Relaxed surfaces of TiNiPt2 (P4/mmm)

Miller indices refer to the conventional cell with roughly a = 3.9 Å, c = 3.7 Å. A slab's termination, or an adsorbate's site, needn't be the most stable one. Unless it was free, the lattice is the bulk crystal's, which may come from another functional.

A (111) slab (7 Ni, 14 Pt and 7 Ti atoms), relaxed in r2SCAN:
28
Lattice="5.3677 0 0 2.5865 4.7035 0 0 0 27.9198" pbc="T T F"
Pt 4.045 0.815 7.346
Pt 2.663 3.151 7.346
Ni 1.431 0.846 7.425
Ti 5.41 3.199 7.444
Ti 2.767 1.636 9.391
Pt 5.467 1.645 9.582
Pt 4.076 3.998 9.582
Ni 6.765 4 9.563
Ti 0.205 0.121 11.773
Pt 2.891 0.123 11.76
Pt 1.5 2.474 11.76
Ni 4.185 2.475 11.778
Ni 1.585 0.938 13.96
Pt 4.269 0.938 13.96
Pt 2.879 3.289 13.96
Ti 5.563 3.289 13.96
Ti 2.966 1.754 16.146
Ni 6.94 4.104 16.142
Pt 5.648 1.752 16.16
Pt 4.257 4.105 16.16
Pt 3.071 0.23 18.338
Pt 1.682 2.58 18.338
Ni 4.361 2.579 18.357
Ti 0.403 0.239 18.529
Ni 1.74 1.029 20.495
Ti 5.715 3.379 20.475
Pt 4.494 1.06 20.574
Pt 3.095 3.427 20.574

A (212) slab (18 Ni, 36 Pt and 18 Ti atoms), relaxed in r2SCAN:
72
Lattice="5.3677 0 0 -0.1948 16.3598 0 0 0 26.1022" pbc="T T F"
Pt -0.17 15.381 7.444
Ti 2.677 15.347 7.525
Pt 1.262 13.162 7.993
Pt 4.022 4.998 8.104
Ni 4.003 13.207 8.064
Ni 1.449 4.943 8.158
Pt 2.662 10.914 8.641
Pt 0.079 2.734 8.677
Ti 2.834 2.857 8.725
Ti 0.034 10.964 8.701
Pt 1.536 0.541 9.107
Ni 4.175 0.524 9.188
Pt 4.046 8.677 9.236
Ni 1.428 8.735 9.298
Ti 2.794 6.445 9.8
Ti 0.005 14.537 9.79
Pt 0.138 6.46 9.861
Pt 2.675 14.613 9.915
Ni 1.391 12.337 10.536
Pt 4.077 12.342 10.55
Pt 1.49 4.165 10.574
Ni 4.188 4.164 10.556
Ti 2.776 10.028 11.033
Ti 0.202 1.879 11.114
Pt 2.88 1.869 11.142
Pt 0.099 10.074 11.162
Pt 1.487 7.812 11.805
Ni 4.183 7.803 11.799
Ni 1.391 15.995 11.779
Pt 4.085 15.983 11.782
Ti 0.174 5.594 12.393
Pt 2.88 5.555 12.427
Pt 0.102 13.722 12.426
Ti 2.789 13.722 12.45
Ni 1.585 3.277 13.051
Pt 4.269 3.277 13.051
Pt 1.488 11.457 13.051
Ni 4.172 11.457 13.051
Pt 0.291 0.999 13.676
Ti 2.997 0.959 13.71
Ti 0.187 9.191 13.652
Pt 2.874 9.192 13.677
Ni 1.585 6.918 14.323
Pt 4.259 6.93 14.321
Pt 1.489 15.102 14.297
Ni 4.16 15.11 14.304
Pt 2.877 12.84 14.94
Pt 0.291 4.685 14.96
Ti 2.969 4.674 14.988
Ti 0.2 12.886 15.07
Pt 1.681 2.389 15.528
Ni 4.35 2.389 15.547
Ni 1.585 10.576 15.566
Pt 4.267 10.571 15.552
Pt 3.033 0.093 16.242
Pt 0.301 8.3 16.188
Ti 0.377 0.109 16.302
Ti 2.971 8.377 16.313
Ni 1.548 14.178 16.804
Ni 4.364 6.029 16.914
Pt 4.298 14.237 16.866
Pt 1.635 6.012 16.995
Ti 0.337 3.697 17.377
Pt 3.092 3.82 17.426
Ti 2.942 11.949 17.401
Pt 0.314 11.999 17.461
Ni 1.722 1.611 17.944
Pt 4.517 1.555 17.999
Ni 4.341 9.707 18.038
Pt 1.714 9.751 18.109
Ti 0.299 7.566 18.577
Pt 3.146 7.532 18.658

A (221) slab (16 Ni, 32 Pt and 16 Ti atoms), relaxed in r2SCAN:
64
Lattice="5.4643 0 0 0 15.8743 0 0 0 24.9607" pbc="T T F"
Ni 0 14.805 7.566
Ti 2.732 14.785 7.575
Pt 1.357 12.675 7.977
Pt 4.107 12.675 7.977
Pt 1.36 4.744 8.107
Pt 4.105 4.744 8.107
Ti 0 10.438 8.72
Ni 2.732 10.445 8.707
Ni 0 2.573 8.815
Ti 2.732 2.651 8.756
Pt 1.372 0.423 9.144
Pt 4.092 0.423 9.144
Pt 1.373 8.298 9.234
Pt 4.092 8.298 9.234
Ti 0 13.969 9.771
Ti 2.732 6.073 9.853
Ni 2.732 14.026 9.868
Ni 0 6.079 9.977
Pt 1.365 11.759 10.557
Pt 4.1 11.759 10.557
Pt 1.366 3.87 10.66
Pt 4.098 3.87 10.66
Ti 2.732 9.508 11.059
Ti 0 1.617 11.185
Ni 2.732 1.625 11.17
Ni 0 9.536 11.174
Pt 1.365 15.29 11.791
Pt 4.099 15.29 11.791
Pt 1.366 7.336 11.855
Pt 4.098 7.336 11.855
Ni 0 13.046 12.427
Ni 2.732 5.123 12.533
Ti 0 5.155 12.502
Ti 2.732 13.013 12.459
Pt 1.366 10.833 13.105
Pt 4.098 10.833 13.105
Pt 1.367 2.879 13.17
Pt 4.098 2.879 13.17
Ni 0 0.669 13.791
Ti 2.732 0.678 13.776
Ni 2.732 8.633 13.787
Ti 0 8.66 13.902
Pt 1.366 14.298 14.301
Pt 4.098 14.298 14.301
Pt 1.367 6.409 14.404
Pt 4.097 6.409 14.404
Ni 2.732 12.09 14.983
Ni 0 4.142 15.092
Ti 0 12.096 15.107
Ti 2.732 4.2 15.19
Pt 1.359 9.871 15.726
Pt 4.105 9.871 15.726
Pt 1.36 1.871 15.816
Pt 4.104 1.871 15.816
Ni 2.732 15.595 16.145
Ti 2.732 7.731 16.241
Ti 0 15.518 16.205
Ni 0 7.723 16.254
Pt 1.373 13.424 16.854
Pt 4.092 13.424 16.854
Pt 1.375 5.494 16.984
Pt 4.089 5.494 16.984
Ti 0 3.384 17.386
Ni 2.732 3.363 17.395

A (110) slab (12 Ni, 24 Pt and 12 Ti atoms), relaxed in r2SCAN:
48
Lattice="5.4643 0 0 0 7.4521 0 0 0 31.0929" pbc="T T F"
Ni 0 0 7.576
Ti 2.732 0 7.63
Pt 1.365 1.875 8.693
Pt 4.099 1.875 8.693
Pt 1.365 5.577 8.693
Pt 4.099 5.577 8.693
Ti 0 0 9.906
Ni 2.732 0 10.087
Ti 0 3.726 10.074
Ni 2.732 3.726 10.083
Pt 1.368 1.869 11.47
Pt 4.096 1.869 11.47
Pt 1.368 5.583 11.47
Pt 4.096 5.583 11.47
Ni 0 0 12.836
Ti 2.732 0 12.825
Ni 0 3.726 12.822
Ti 2.732 3.726 12.752
Pt 1.365 1.867 14.187
Pt 4.1 1.867 14.187
Pt 1.365 5.585 14.187
Pt 4.1 5.585 14.187
Ti 0 0 15.526
Ni 2.732 0 15.541
Ti 0 3.726 15.567
Ni 2.732 3.726 15.552
Pt 1.365 1.859 16.906
Pt 4.1 1.859 16.906
Pt 1.365 5.593 16.906
Pt 4.1 5.593 16.906
Ni 0 0 18.271
Ti 2.732 0 18.34
Ni 0 3.726 18.257
Ti 2.732 3.726 18.268
Pt 1.368 1.857 19.623
Pt 4.096 1.857 19.623
Pt 1.368 5.595 19.623
Pt 4.096 5.595 19.623
Ti 0 0 21.018
Ni 2.732 0 21.01
Ni 2.732 3.726 21.006
Ti 0 3.726 21.187
Pt 1.365 1.851 22.4
Pt 4.099 1.851 22.4
Pt 1.365 5.601 22.4
Pt 4.099 5.601 22.4
Ni 0 3.726 23.516
Ti 2.732 3.726 23.463
